Relaxed point defects in BIn3Cu4Si4S16 (P-4)

Each is one defect in a periodic cell, named by the atoms that it adds and removes. Nearby atoms may have rearranged, and its site needn't be the most stable one. Unless it was free, the lattice is the bulk crystal's, which may come from another functional.

One interstitial B atom (B3Cu8In6S32Si8, charge +2, atomic moments summing to 0.5 μB), loosely relaxed in r2SCAN:
57
Lattice="-7.6731 -7.6731 0 7.6731 -7.6731 0 0 -7.6731 9.7412" pbc="T T T"
B -0.012 -15.27 0.004
Cu 0.053 -11.724 0.024
In -3.798 -11.448 0.115
Cu -4.013 -7.561 0.108
Cu -0.084 -3.239 0.321
B -1.398 -6.291 0.36
S 1.776 -7.977 0.907
S -1.799 -4.532 0.887
S -6.042 -7.744 1.13
S 6.021 -7.475 1.098
S 1.878 -11.59 1.37
S -1.718 -11.509 1.419
S 1.768 -3.743 1.427
S -2.092 -7.569 1.456
Si 1.903 -9.673 2.279
Si -1.726 -13.393 2.383
Si -5.936 -9.514 2.391
Si -2.025 -5.822 2.72
S 3.827 -9.591 3.205
S -3.597 -13.311 3.428
S 0.127 -9.458 3.399
S -0.069 -17.119 3.504
S -4.093 -9.599 3.495
S -0.099 -5.803 3.529
S 0.034 -13.488 3.556
S 3.85 -13.164 3.669
Cu 0.006 -7.672 4.803
In 3.87 -7.681 4.787
In 0.018 -19.106 4.937
Cu 0.036 -15.312 4.899
Cu -3.769 -11.484 4.901
In 0.065 -11.426 4.889
Cu 3.929 -11.197 4.855
In 3.739 -15.313 4.981
S -1.793 -15.409 6.224
S 2.117 -11.302 6.24
S 1.815 -7.741 6.153
S -1.786 -7.64 6.188
S 1.753 -15.014 6.348
S -5.647 -11.773 6.293
S 5.674 -11.346 6.335
S -1.919 -11.275 6.354
Si -5.814 -13.655 7.314
Si 2.025 -13.119 7.347
Si -1.89 -17.173 7.379
Si -1.858 -9.39 7.366
S 3.918 -17.011 8.322
S -3.926 -13.624 8.278
S 3.864 -13.397 8.384
S -3.66 -17.062 8.518
S 0.115 -21.353 8.608
S -0.025 -17.427 8.578
S -0.111 -9.238 8.661
S -0.242 -14.277 8.804
B 0.449 -15.894 9.393
In -4.05 -11.476 9.421
Cu 4.015 -15.229 9.703

One interstitial In atom (B2Cu8In7S32Si8, charge +3), relaxed in r2SCAN:
57
Lattice="-7.6731 -7.6731 0 7.6731 -7.6731 0 0 -7.6731 9.7412" pbc="T T T"
Cu -3.961 -7.595 0.023
Cu 3.892 -7.681 0.111
Cu -0.025 -3.359 0.181
S -1.741 -7.439 1.008
S -1.821 -11.673 1.082
S 1.693 -7.805 1.101
S -5.979 -7.704 1.1
S 6.035 -7.482 1.098
S -1.823 -3.886 1.339
S 1.798 -11.474 1.361
S 1.822 -3.755 1.366
Si 1.865 -9.593 2.287
Si -5.937 -9.512 2.253
In -1.943 -9.533 2.337
Si -1.748 -13.453 2.397
Si -1.799 -5.689 2.418
S -3.604 -13.276 3.411
S 3.993 -13.299 3.411
S 0.045 -17.137 3.498
S 0.058 -13.472 3.486
S 3.638 -9.649 3.452
S 0.015 -5.833 3.476
S -4.107 -9.605 3.597
S 0.159 -9.512 3.693
In -3.804 -15.293 4.848
Cu -0.007 -15.304 4.831
In 0.019 -19.165 4.915
Cu 3.835 -11.488 4.919
Cu 0.014 -7.566 4.903
In 3.84 -15.147 5.002
Cu -3.799 -11.542 4.976
In 0.006 -11.648 5.114
S 1.774 -15.387 6.23
S -1.772 -15.278 6.232
S 1.838 -7.641 6.218
S 5.693 -11.269 6.334
S -1.765 -7.599 6.267
S 2.037 -11.76 6.438
S -5.671 -11.672 6.351
S -1.996 -11.248 6.418
Si -1.862 -17.066 7.359
Si 1.897 -13.662 7.449
Si -5.753 -13.549 7.385
Si -1.886 -9.357 7.452
S -3.86 -13.534 8.339
S 3.899 -17.076 8.403
S -3.74 -17.027 8.361
S 3.801 -13.641 8.39
S 0.152 -21.278 8.638
S -0.086 -17.046 8.637
S -0.078 -9.211 8.647
S 0.175 -13.719 8.726
In 3.655 -11.489 9.471
Cu 0.112 -19.143 9.624
B 0.162 -15.408 9.628
B 0.019 -22.91 9.728
In -3.849 -11.492 9.68

One interstitial In atom (B2Cu8In7S32Si8, charge +1), loosely relaxed in r2SCAN:
57
Lattice="-7.6731 -7.6731 0 7.6731 -7.6731 0 0 -7.6731 9.7412" pbc="T T T"
Cu -0.151 -10.958 0.105
S -6.273 -8.315 0.904
S 5.863 -7.642 0.998
S 1.773 -7.666 1.055
S 1.774 -11.254 1.155
S -1.485 -7.478 1.173
S -1.848 -11.612 1.292
S 1.72 -4.022 1.365
S -1.822 -3.863 1.357
In 2.684 -13.832 1.594
Si -1.793 -13.522 2.214
Si 1.797 -9.448 2.29
Si -6.112 -9.839 2.37
Si -1.627 -5.694 2.413
S 0.031 -13.576 3.347
S -3.61 -13.395 3.339
S -4.195 -9.695 3.349
S 3.628 -9.649 3.379
S 0.016 -9.466 3.429
S -0.136 -17.286 3.589
S 0.127 -5.802 3.578
S 4.348 -13.243 3.776
Cu -0.036 -15.35 4.769
Cu -3.958 -11.54 4.785
In -0.013 -11.531 4.783
Cu 0.019 -7.685 4.841
In 3.829 -7.66 4.819
In -3.85 -7.766 4.853
Cu 3.795 -11.294 5.011
In -0.106 -19.231 5.102
S 1.759 -15.268 6.143
S -2.071 -11.334 6.139
S -1.809 -15.302 6.184
S 1.812 -7.777 6.221
S -1.8 -7.699 6.182
S 1.917 -11.638 6.312
S -5.726 -11.801 6.38
S 5.611 -11.229 6.519
Si 1.881 -13.52 7.342
Si -1.963 -9.508 7.251
Si -5.793 -13.699 7.404
Si -1.904 -16.987 7.466
S 3.821 -17.097 8.214
S -3.797 -13.499 8.161
S 3.756 -13.504 8.309
S -3.746 -16.962 8.526
S -0.268 -9.517 8.547
S -0.063 -16.827 8.605
S 0.126 -13.604 8.613
S 0.206 -21.501 8.766
Cu -3.261 -15.064 9.631
In -3.765 -11.454 9.561
B -0.19 -7.892 9.648
Cu 3.801 -15.335 9.656
B 0.108 -15.203 9.739
Cu -0.054 -11.546 9.682
In 3.743 -11.459 9.708

One interstitial In atom (B2Cu8In7S32Si8, charge +2, atomic moments summing to 0.7 μB), relaxed in r2SCAN:
57
Lattice="-7.6731 -7.6731 0 7.6731 -7.6731 0 0 -7.6731 9.7412" pbc="T T T"
Cu -3.412 -7.515 0.011
Cu -0.185 -10.962 0.079
S -6.154 -8.265 0.88
S 1.794 -11.194 1.046
S 5.911 -7.665 1.021
S 1.742 -7.686 1.052
S -1.53 -7.505 1.164
S -1.851 -11.609 1.293
S 1.748 -3.977 1.356
S -1.81 -3.85 1.357
In 2.315 -13.652 1.774
Si -1.791 -13.523 2.197
Si 1.791 -9.443 2.312
Si -6.017 -9.815 2.39
Si -1.667 -5.711 2.353
S 0.025 -13.558 3.389
S -3.58 -13.385 3.355
S -4.103 -9.715 3.354
S 3.634 -9.675 3.36
S -0.012 -9.481 3.411
S -0.076 -17.251 3.556
S 4.222 -13.301 3.643
S 0.046 -5.811 3.57
Cu -0.036 -15.347 4.792
Cu -3.91 -11.546 4.824
In 0.008 -11.485 4.838
Cu 0.045 -7.705 4.827
In 3.826 -7.682 4.8
In -3.842 -7.796 4.882
Cu 3.804 -11.372 4.969
In -0.046 -19.2 5.056
S -1.826 -15.276 6.18
S 1.762 -15.281 6.158
S -2.038 -11.332 6.202
S 1.822 -7.767 6.221
S -1.773 -7.679 6.167
S 1.95 -11.655 6.324
S -5.69 -11.815 6.392
S 5.637 -11.239 6.44
Si -1.932 -9.472 7.267
Si -1.904 -17.002 7.407
Si -5.812 -13.7 7.42
Si 1.891 -13.536 7.361
S 3.846 -17.06 8.214
S 3.783 -13.53 8.304
S -3.884 -13.569 8.351
S -3.744 -17.014 8.464
S -0.08 -16.833 8.577
S 0.119 -13.602 8.614
S -0.224 -9.495 8.56
S 0.16 -21.488 8.757
In -3.693 -11.418 9.514
B -0.153 -7.861 9.634
Cu 3.814 -15.321 9.693
B 0.073 -15.218 9.711
Cu -0.034 -11.534 9.684
In 3.762 -11.488 9.675

S in place of one Cu atom (B2Cu7In6S33Si8, charge +3), loosely relaxed in r2SCAN:
56
Lattice="-7.6731 -7.6731 0 7.6731 -7.6731 0 0 -7.6731 9.7412" pbc="T T T"
B -0.084 -7.458 0.006
B 0.074 -0.219 0.019
Cu 3.792 -7.674 0.101
Cu -0.008 -3.829 0.078
Cu -3.831 -7.682 0.156
S -5.967 -7.896 1.108
S 1.615 -7.684 1.092
S 6.059 -7.664 1.092
S -1.697 -7.444 1.112
S -1.616 -11.65 1.237
S 1.616 -11.375 1.251
S 1.846 -3.864 1.401
S -1.826 -3.813 1.432
Si -1.567 -13.623 2.354
Si -5.865 -9.639 2.378
Si 1.564 -9.385 2.37
Si -1.792 -5.714 2.401
S -3.439 -13.276 3.302
S 3.437 -9.713 3.319
S 4.002 -13.319 3.425
S -4.003 -9.701 3.443
S 0.044 -17.201 3.538
S 0.197 -13.525 3.476
S -0.206 -9.508 3.483
S -0.015 -5.835 3.545
In 3.85 -7.654 4.68
Cu 0.023 -15.331 4.838
In -3.838 -7.669 4.849
Cu -0.051 -7.7 4.843
Cu -3.861 -11.469 4.946
Cu 3.824 -11.524 4.912
In 0.009 -19.19 4.986
In -0.007 -11.521 4.962
S -1.834 -15.247 6.138
S 1.836 -7.713 6.112
S 1.803 -15.346 6.25
S -1.807 -7.693 6.261
S -5.684 -11.759 6.438
S 2.013 -11.686 6.37
S -2.016 -11.349 6.379
S 5.679 -11.219 6.392
Si -1.924 -16.982 7.359
Si -5.739 -13.687 7.365
Si 1.895 -13.565 7.399
Si -1.896 -9.471 7.412
S 3.893 -17.1 8.423
S -3.773 -17.024 8.394
S -3.91 -13.655 8.427
S 3.778 -13.599 8.41
S 0.124 -21.684 8.591
S -0.113 -16.684 8.585
S 0.102 -13.52 8.648
S -0.095 -9.495 8.648
In -3.706 -11.553 9.601
In 3.728 -11.462 9.57
S 0.019 -19.192 9.702

S in place of one Cu atom (B2Cu7In6S33Si8, charge +1), loosely relaxed in r2SCAN:
56
Lattice="-7.6731 -7.6731 0 7.6731 -7.6731 0 0 -7.6731 9.7412" pbc="T T T"
Cu 3.767 -7.679 0.037
B -0.017 -7.553 0.024
Cu 0.018 -3.865 0.001
Cu -3.766 -7.674 0.119
B -0.011 -0.24 0.06
In 3.783 -11.431 0.167
S -1.587 -11.823 0.98
S -6.017 -7.866 1.07
S 1.668 -7.69 1.128
S 6 -7.694 1.101
S -1.668 -7.459 1.136
S -1.759 -3.836 1.401
S 1.82 -3.826 1.376
S 1.81 -11.362 1.545
Si -1.588 -13.607 2.323
Si -5.9 -9.609 2.346
Si 1.753 -9.466 2.373
Si -1.763 -5.709 2.391
S -3.448 -13.212 3.273
S -4.025 -9.654 3.394
S 0.04 -17.159 3.545
S 0.145 -13.554 3.485
S 4.057 -13.283 3.463
S -0.057 -9.461 3.5
S 3.608 -9.524 3.474
S -0.003 -5.831 3.573
In 3.809 -15.316 4.825
In -3.746 -15.189 4.806
Cu -0.037 -15.32 4.896
In 0.012 -11.488 4.893
Cu -3.818 -11.434 4.907
Cu 3.819 -11.398 4.877
Cu -0.023 -7.679 4.894
In -0.035 -19.163 4.958
S 1.798 -15.357 6.24
S -1.849 -7.777 6.219
S 1.86 -7.643 6.167
S -1.805 -15.149 6.296
S 1.999 -11.705 6.338
S 5.645 -11.123 6.324
S -5.69 -11.708 6.384
S -1.99 -11.399 6.357
Si -1.875 -16.952 7.434
Si -5.727 -13.6 7.362
Si 1.887 -13.576 7.39
Si -1.937 -9.528 7.406
S 3.876 -17.152 8.411
S -3.784 -17.03 8.389
S 3.778 -13.579 8.367
S -0.056 -21.753 8.455
S -4.022 -13.524 8.565
S -0.12 -9.483 8.644
S -0.148 -16.855 8.723
S 0.137 -13.586 8.668
S -0.239 -19.777 9.193
In 3.745 -11.469 9.594

S in place of one Cu atom (B2Cu7In6S33Si8, charge +2, atomic moments summing to 0.7 μB), loosely relaxed in r2SCAN:
56
Lattice="-7.6731 -7.6731 0 7.6731 -7.6731 0 0 -7.6731 9.7412" pbc="T T T"
Cu 3.809 -7.667 0.05
Cu -0.012 -3.842 0.048
Cu -3.834 -7.679 0.149
S 0.062 -11.636 0.152
S -5.985 -7.88 1.085
S 1.635 -7.682 1.065
S 6.042 -7.639 1.067
S -1.691 -7.445 1.1
S -1.627 -11.64 1.346
S 1.684 -11.397 1.412
S -1.825 -3.824 1.412
S 1.834 -3.836 1.377
Si -1.615 -13.621 2.364
Si -5.883 -9.62 2.361
Si 1.619 -9.374 2.358
Si -1.791 -5.718 2.391
S -3.503 -13.306 3.293
S 3.498 -9.677 3.318
S 4.014 -13.318 3.437
S -4.021 -9.684 3.432
S 0.038 -17.187 3.539
S 0.149 -13.548 3.497
S -0.143 -9.481 3.49
S -0.021 -5.831 3.545
In 3.869 -7.651 4.71
Cu 0.024 -15.345 4.871
Cu -3.882 -11.492 4.909
In -0.002 -11.515 4.939
Cu 3.833 -11.485 4.896
In -3.842 -7.667 4.851
Cu -0.038 -7.68 4.861
In 0.001 -19.182 4.974
S 1.857 -7.746 6.112
S -1.834 -15.216 6.162
S 1.814 -15.327 6.261
S 2.013 -11.672 6.348
S -2.028 -11.357 6.334
S -1.818 -7.718 6.256
S -5.689 -11.795 6.404
S 5.678 -11.185 6.373
Si -1.899 -16.956 7.376
Si -5.754 -13.715 7.358
Si 1.899 -13.539 7.398
Si -1.909 -9.497 7.402
S 3.875 -17.124 8.403
S -3.765 -17.028 8.395
S -3.932 -13.637 8.438
S 3.791 -13.563 8.396
S 0.096 -21.722 8.501
S -0.122 -16.707 8.584
S 0.11 -13.516 8.641
S -0.122 -9.518 8.65
In -3.756 -11.546 9.642
In 3.768 -11.447 9.603
B -0.081 -15.146 9.707
B 0.064 -7.881 9.707

S in place of one Si atom (B2Cu8In6S33Si7, charge +2), loosely relaxed in r2SCAN:
56
Lattice="-7.6731 -7.6731 0 7.6731 -7.6731 0 0 -7.6731 9.7412" pbc="T T T"
B 0.039 -15.298 0.099
Cu 0.096 -11.679 0.128
B -0.532 -8.059 0.093
In -3.782 -11.546 0.165
S 0.955 -6.95 0.276
S -1.989 -7.7 1.108
S 6.056 -7.516 1.069
S -5.972 -7.779 1.166
S -1.698 -3.996 1.316
S -1.708 -11.552 1.486
S 1.872 -11.422 1.451
S 1.799 -3.778 1.451
Si -1.777 -5.838 2.348
Si -1.691 -13.496 2.368
Si -5.896 -9.559 2.401
S 2.04 -9.543 2.37
S -3.58 -13.389 3.413
S 4.034 -13.4 3.376
S 0.228 -9.478 3.432
S 3.8 -9.767 3.478
S -4.059 -9.682 3.511
S 0.006 -5.962 3.474
S 0.001 -17.185 3.56
S 0.048 -13.568 3.585
Cu 3.99 -11.569 4.814
Cu 0.024 -15.388 4.944
In -3.771 -15.318 4.892
Cu -3.811 -11.561 4.907
In 0.002 -11.52 4.909
Cu 0.035 -7.777 4.868
In -3.812 -7.682 4.89
In 0.053 -3.912 4.885
S 2.112 -11.522 6.188
S 1.85 -7.697 6.245
S -1.759 -7.628 6.249
S -1.777 -15.474 6.325
S 1.846 -15.208 6.305
S 5.721 -11.47 6.34
S -5.647 -11.739 6.35
S -1.955 -11.23 6.368
Si 2.079 -13.325 7.271
Si -2.011 -17.29 7.398
Si -5.733 -13.593 7.415
Si -1.844 -9.365 7.462
S -3.871 -17.264 8.385
S 3.93 -17.155 8.45
S -3.854 -13.626 8.403
S 3.858 -13.517 8.391
S 0.293 -13.208 8.536
S 0.208 -21.323 8.722
S -0.275 -17.189 8.731
S -0.062 -9.25 8.683
Cu 2.812 -15.4 9.115
Cu -4.026 -15.461 9.736
In -3.748 -11.572 9.727
Cu 0.12 -11.247 9.682

S in place of one B atom (BCu8In6S33Si8, charge +1), loosely relaxed in r2SCAN:
56
Lattice="-7.6731 -7.6731 0 7.6731 -7.6731 0 0 -7.6731 9.7412" pbc="T T T"
In 3.823 -11.493 0.099
Cu 3.686 -7.6 0.173
S -5.747 -7.949 1.011
S 1.598 -7.791 1.098
S -1.68 -7.538 1.093
S -1.801 -11.625 1.321
S 1.845 -3.856 1.337
S 1.738 -11.44 1.401
S -1.744 -3.886 1.386
S 5.423 -7.638 1.537
Si -1.984 -13.441 2.42
Si -5.775 -9.696 2.374
Si 1.697 -9.557 2.369
Si -1.748 -5.768 2.363
S 0.107 -17.145 3.446
S -0.114 -13.566 3.449
S 4.053 -13.364 3.411
S -3.891 -9.587 3.35
S -3.791 -13.212 3.55
S 3.514 -9.64 3.498
S -0.068 -9.484 3.531
S 0.005 -5.875 3.541
Cu 0.015 -15.346 4.844
In 0.013 -11.563 4.843
Cu -3.726 -11.351 4.838
In 0.03 -19.163 4.888
In -3.887 -15.286 4.881
Cu 3.816 -11.502 4.857
Cu 0.015 -7.687 4.91
In -3.775 -7.648 4.911
S 1.82 -15.409 6.215
S -1.801 -15.314 6.2
S -5.55 -11.521 6.193
S 1.986 -11.786 6.301
S -1.973 -11.394 6.332
S 5.674 -11.257 6.252
S -1.748 -7.732 6.334
S 1.791 -7.53 6.307
Si -1.9 -17.087 7.349
Si -5.775 -13.326 7.319
Si 1.89 -13.639 7.38
Si -1.892 -9.558 7.389
S 0.078 -20.777 8.299
S -3.787 -17.129 8.316
S 3.764 -13.616 8.364
S -3.946 -13.474 8.414
S 3.989 -17.124 8.486
S 0.047 -9.801 8.471
S -0.152 -16.989 8.644
S 0.112 -13.724 8.63
Cu 0.03 -19.027 9.647
B -0.036 -15.351 9.734
Cu -3.668 -15.327 9.684
Cu 0.016 -11.695 9.705
In 3.878 -11.528 9.662
S 0.142 -8.045 9.707

S in place of one In atom (B2Cu8In5S33Si8, charge +1), loosely relaxed in r2SCAN:
56
Lattice="-7.6731 -7.6731 0 7.6731 -7.6731 0 0 -7.6731 9.7412" pbc="T T T"
Cu -3.846 -7.694 0.035
In -3.821 -11.461 0.065
Cu 3.766 -7.513 0.068
S -5.984 -7.79 1.101
S 1.639 -7.818 1.051
S -1.692 -7.593 1.073
S 6.027 -7.473 1.101
S 1.786 -11.458 1.332
S -1.77 -3.932 1.334
S -1.716 -11.534 1.365
S 1.772 -3.792 1.362
Si -5.917 -9.577 2.341
Si 1.727 -9.579 2.321
Si -1.762 -5.812 2.312
Si -1.7 -13.4 2.354
S 4.045 -13.392 3.363
S -4.076 -9.676 3.444
S 3.618 -9.624 3.358
S -0.03 -17.188 3.486
S 0.24 -13.642 3.468
S -3.47 -13.261 3.514
S 0.004 -9.499 3.506
S 0.008 -5.9 3.492
S 0.1 -11.994 4.813
Cu 3.862 -11.483 4.759
Cu -0.006 -7.742 4.82
In 3.827 -7.655 4.808
Cu 0.016 -15.396 4.885
In 7.654 -11.547 4.906
In -3.789 -7.681 4.855
Cu -3.736 -11.378 5.069
S 1.832 -11.952 5.963
S -1.828 -15.346 6.226
S 1.814 -7.649 6.207
S 1.825 -15.467 6.252
S 5.621 -11.308 6.295
S -1.795 -7.608 6.269
S -5.697 -11.699 6.354
S -2.026 -11.25 6.567
Si -1.939 -17.121 7.383
Si 1.792 -13.698 7.398
Si -5.767 -13.574 7.405
Si -1.907 -9.373 7.46
S 3.684 -13.449 8.314
S -3.833 -17.143 8.355
S -3.898 -13.573 8.398
S 3.904 -17.005 8.506
S -0.169 -17.044 8.631
S 0.147 -21.328 8.664
S 0.064 -13.687 8.652
S -0.113 -9.289 8.681
Cu 0.024 -19.158 9.672
B -0.052 -15.378 9.711
B -7.641 -15.316 9.74
In -3.824 -11.488 9.706
Cu 0.003 -11.398 9.714

S in place of one In atom (B2Cu8In5S33Si8, charge +2, atomic moments summing to 0.8 μB), loosely relaxed in r2SCAN:
56
Lattice="-7.6731 -7.6731 0 7.6731 -7.6731 0 0 -7.6731 9.7412" pbc="T T T"
In -3.802 -11.517 0.017
S 3.761 -11.235 0.002
Cu -0.055 -3.877 0.046
Cu 3.858 -7.603 0.117
S 1.936 -11.297 1.022
S -6.01 -7.835 1.097
S 1.664 -7.711 1.097
S -1.693 -7.502 1.067
S 6.038 -7.547 1.102
S -1.696 -11.572 1.326
S 1.777 -3.818 1.345
S -1.777 -3.799 1.392
Si -1.691 -13.446 2.345
Si -5.925 -9.609 2.345
Si 1.819 -9.459 2.321
Si -1.816 -5.745 2.325
S -3.575 -13.345 3.364
S 3.98 -13.319 3.364
S -4.055 -9.689 3.394
S 3.635 -9.694 3.393
S 0.02 -9.556 3.42
S 0.001 -17.189 3.536
S 0.09 -13.515 3.497
S -0.071 -5.854 3.526
In -3.869 -7.662 4.782
Cu -0.084 -7.733 4.832
In 3.854 -7.664 4.806
Cu 0.017 -15.345 4.877
Cu -3.863 -11.526 4.859
Cu 3.832 -11.538 4.9
In 0.009 -19.195 4.969
In 0.011 -11.525 4.951
S 1.778 -7.748 6.134
S -1.809 -15.304 6.231
S 1.835 -15.393 6.261
S -1.876 -7.729 6.27
S -5.654 -11.783 6.357
S 2.005 -11.73 6.373
S -2.03 -11.335 6.368
S 5.671 -11.267 6.368
Si -1.902 -17.067 7.41
Si -5.737 -13.687 7.357
Si 1.912 -13.605 7.413
Si -1.865 -9.498 7.426
S -3.847 -13.699 8.285
S -3.799 -17.133 8.394
S 3.802 -13.571 8.394
S 0.173 -21.402 8.633
S 3.881 -17.12 8.613
S -0.141 -16.973 8.665
S 0.134 -13.66 8.654
S -0.121 -9.37 8.67
Cu 0.017 -19.23 9.62
Cu -3.977 -15.333 9.707
B -0.034 -15.302 9.74
B 0.004 -7.687 9.737

Cu in place of one S atom (B2Cu9In6S31Si8, charge +1), loosely relaxed in r2SCAN:
56
Lattice="-7.6731 -7.6731 0 7.6731 -7.6731 0 0 -7.6731 9.7412" pbc="T T T"
B 0.069 -15.238 0.007
Cu 0.021 -11.563 0.005
In -3.825 -11.491 0.081
Cu 4.183 -7.812 0.12
Cu -0.085 -3.218 0.23
Cu 1.618 -7.581 0.714
S -5.952 -7.742 1.1
S -1.869 -7.676 1.068
S 6.148 -7.501 1.165
S 1.806 -11.371 1.34
S -1.847 -3.974 1.27
S -1.748 -11.519 1.393
S 1.746 -3.737 1.372
Si 1.911 -9.378 2.176
Si -1.819 -5.825 2.286
Si -1.699 -13.388 2.395
Si -5.912 -9.524 2.351
S 4.001 -13.381 3.355
S -3.591 -13.336 3.401
S -4.065 -9.66 3.434
S 3.68 -9.694 3.428
S 0.131 -9.432 3.431
S -0.008 -5.922 3.38
S -0.015 -17.15 3.508
S 0.039 -13.5 3.594
In 3.822 -15.338 4.845
Cu 3.864 -11.555 4.84
Cu -0.084 -7.671 4.834
In 3.847 -7.681 4.806
In 0.004 -3.891 4.827
Cu -0.013 -15.354 4.91
Cu -3.796 -11.498 4.892
In 0.136 -11.398 4.887
S 1.78 -7.65 6.155
S 1.798 -15.465 6.286
S -1.829 -15.41 6.262
S -5.675 -11.711 6.288
S 5.672 -11.435 6.299
S -1.909 -11.187 6.304
S -1.844 -7.558 6.258
S 2.022 -11.868 6.457
Si -1.991 -17.229 7.329
Si -5.768 -13.582 7.343
Si -1.88 -9.35 7.398
Si 1.915 -13.739 7.471
S -3.866 -17.221 8.316
S -3.881 -13.614 8.313
S 3.918 -17.14 8.416
S -0.258 -17.119 8.64
S -0.072 -9.182 8.613
S 0.175 -21.278 8.661
S 3.67 -13.69 8.689
S 0.35 -13.9 9.074
B -0.463 -15.506 9.575
Cu -3.953 -15.423 9.698
In -3.909 -11.586 9.676

Cu in place of one S atom (B2Cu9In6S31Si8, charge -1), loosely relaxed in r2SCAN:
56
Lattice="-7.6731 -7.6731 0 7.6731 -7.6731 0 0 -7.6731 9.7412" pbc="T T T"
Cu 0.022 -11.491 0.007
B 0.082 -7.755 0.03
In 3.722 -3.817 0.056
In -3.329 -3.575 0.051
Cu -0.665 -4.339 0.511
S -6.208 -7.805 1.039
S 5.848 -7.493 1.034
S 1.779 -7.842 1.059
S 1.934 -11.464 1.21
S -1.433 -7.622 1.223
S 1.523 -3.757 1.185
S -1.83 -11.542 1.347
Cu 5.736 -10.791 2.199
Si 1.869 -9.671 2.233
Si -6.152 -9.579 2.208
Si -1.853 -13.427 2.316
Si -1.326 -5.643 2.303
S 4.334 -13.27 3.256
S -3.695 -13.348 3.419
S -4.348 -9.67 3.383
S 3.762 -9.706 3.372
S -0.247 -17.318 3.458
S -0.073 -13.565 3.458
S 0.182 -9.522 3.514
S 0.297 -5.965 3.676
In -3.869 -7.563 4.644
Cu -0.14 -15.412 4.79
Cu 3.918 -11.561 4.84
Cu -3.907 -11.516 4.88
In -0.02 -11.545 4.876
In 3.815 -7.687 4.871
In -7.624 -11.627 5.017
Cu 0.112 -7.784 4.962
S 1.753 -15.212 6.081
S -1.844 -7.61 6.07
S -1.829 -15.357 6.279
S 1.985 -11.686 6.305
S -2.023 -11.217 6.255
S -5.649 -11.744 6.446
S 5.679 -11.314 6.385
S 1.874 -7.745 6.387
Si -2.005 -9.31 7.315
Si 1.847 -13.538 7.386
Si -1.876 -17.13 7.46
Si -5.736 -13.608 7.538
S 3.747 -17.037 8.143
S 3.719 -13.514 8.375
S -3.737 -17.082 8.48
S 0.07 -21.312 8.649
S -0.068 -17.069 8.648
S -3.924 -13.481 8.579
S -0.304 -9.271 8.635
S 0.097 -13.729 8.715
Cu -3.189 -15.264 9.63
Cu 3.807 -15.374 9.683
B 7.513 -15.322 9.695

Cu in place of one S atom (B2Cu9In6S31Si8, charge -3), loosely relaxed in r2SCAN:
56
Lattice="-7.6731 -7.6731 0 7.6731 -7.6731 0 0 -7.6731 9.7412" pbc="T T T"
Cu 0.209 -11.596 0.043
B 0.107 -7.63 0.054
In -3.152 -3.575 0.169
In 3.656 -4.189 0.487
S -6.279 -7.851 0.998
S 5.836 -7.459 0.959
S 1.817 -7.742 1.078
S 2.096 -11.356 1.233
S -1.44 -7.419 1.227
S 1.024 -3.753 1.261
S -1.472 -11.503 1.5
Cu -1.286 -3.463 1.93
Si -6.369 -9.61 2.208
Si -1.725 -13.394 2.288
Si 1.928 -9.565 2.283
Si -1.534 -5.576 2.54
S -3.639 -13.376 3.335
S -4.465 -9.757 3.254
S 4.127 -13.35 3.416
S -0.038 -13.694 3.538
S 3.72 -9.63 3.487
S 0.184 -9.473 3.497
S -0.375 -17.256 3.552
S 0.172 -5.975 3.803
In -4.028 -7.726 4.629
Cu -3.943 -11.559 4.773
In -0.02 -11.561 4.757
Cu -0.229 -15.437 4.921
In -3.779 -15.286 4.919
Cu 3.845 -11.54 4.905
Cu 0.18 -7.83 5.031
In -0.02 -19.248 5.063
S -1.916 -7.735 5.931
S 1.691 -15.423 6.128
S -2.052 -11.278 6.15
S 1.922 -11.763 6.253
S -1.859 -15.305 6.449
S -5.637 -11.747 6.407
S 5.656 -11.236 6.436
S 1.941 -7.719 6.424
Si -2.069 -9.379 7.212
Si 1.912 -13.651 7.312
Si -5.711 -13.578 7.548
Si -1.941 -17.097 7.623
S 3.814 -13.61 8.093
S 3.772 -17.136 8.185
S -0.28 -9.186 8.407
S 0.065 -21.287 8.604
S -3.705 -17.213 8.695
S 0.2 -13.676 8.653
S -3.968 -13.444 8.682
S -0.08 -16.993 8.753
Cu -0.492 -11.208 9.38
Cu -3.182 -15.274 9.61
Cu 3.77 -15.334 9.575
B 7.485 -15.292 9.659

Cu in place of one Si atom (B2Cu9In6S32Si7, charge -3), loosely relaxed in r2SCAN:
56
Lattice="-7.6731 -7.6731 0 7.6731 -7.6731 0 0 -7.6731 9.7412" pbc="T T T"
Cu -3.824 -7.671 0.047
In 3.852 -3.882 0.026
In 3.713 -11.592 0.085
Cu 0.111 -10.755 0.318
S -1.725 -7.453 1.048
S -5.899 -7.866 1.098
S 1.456 -7.631 1.068
S 6.142 -7.575 1.054
S -1.727 -11.617 1.26
S -1.785 -3.909 1.342
S 1.751 -11.726 1.354
S 1.79 -3.837 1.388
Cu 1.546 -9.609 2.246
Si -1.638 -13.485 2.283
Si -5.868 -9.617 2.353
Si -1.767 -5.754 2.362
S -3.508 -13.406 3.352
S 3.605 -9.799 3.368
S 0.041 -17.185 3.525
S 4.087 -13.363 3.491
S -4.042 -9.726 3.474
S -0.349 -9.446 3.501
S 0.043 -13.497 3.557
S -0.032 -5.883 3.581
In 3.889 -7.86 4.632
In -0.005 -11.336 4.837
Cu 0.002 -15.343 4.867
Cu -3.77 -11.607 4.908
Cu 3.945 -11.417 4.9
Cu -0.049 -7.755 4.916
In -3.74 -7.714 4.879
In 0.018 -19.208 4.952
S 1.878 -7.709 6.118
S -1.845 -15.352 6.186
S 1.833 -15.307 6.207
S -5.644 -11.801 6.344
S 2.015 -11.676 6.264
S -1.969 -11.333 6.42
S 5.736 -11.323 6.427
S -1.807 -7.669 6.387
Si 1.86 -13.499 7.344
Si -1.896 -17.079 7.401
Si -5.707 -13.706 7.388
Si -1.882 -9.484 7.484
S -3.815 -13.61 8.327
S 3.74 -13.552 8.343
S -3.763 -17.156 8.414
S 3.938 -17.178 8.49
S 0.056 -13.518 8.529
S -0.139 -16.816 8.61
S 0.238 -21.49 8.652
S -0.07 -9.427 8.678
Cu 3.17 -15.377 9.479
B -7.568 -15.399 9.736
B -0.025 -15.133 9.708
Cu 0.016 -11.503 9.7
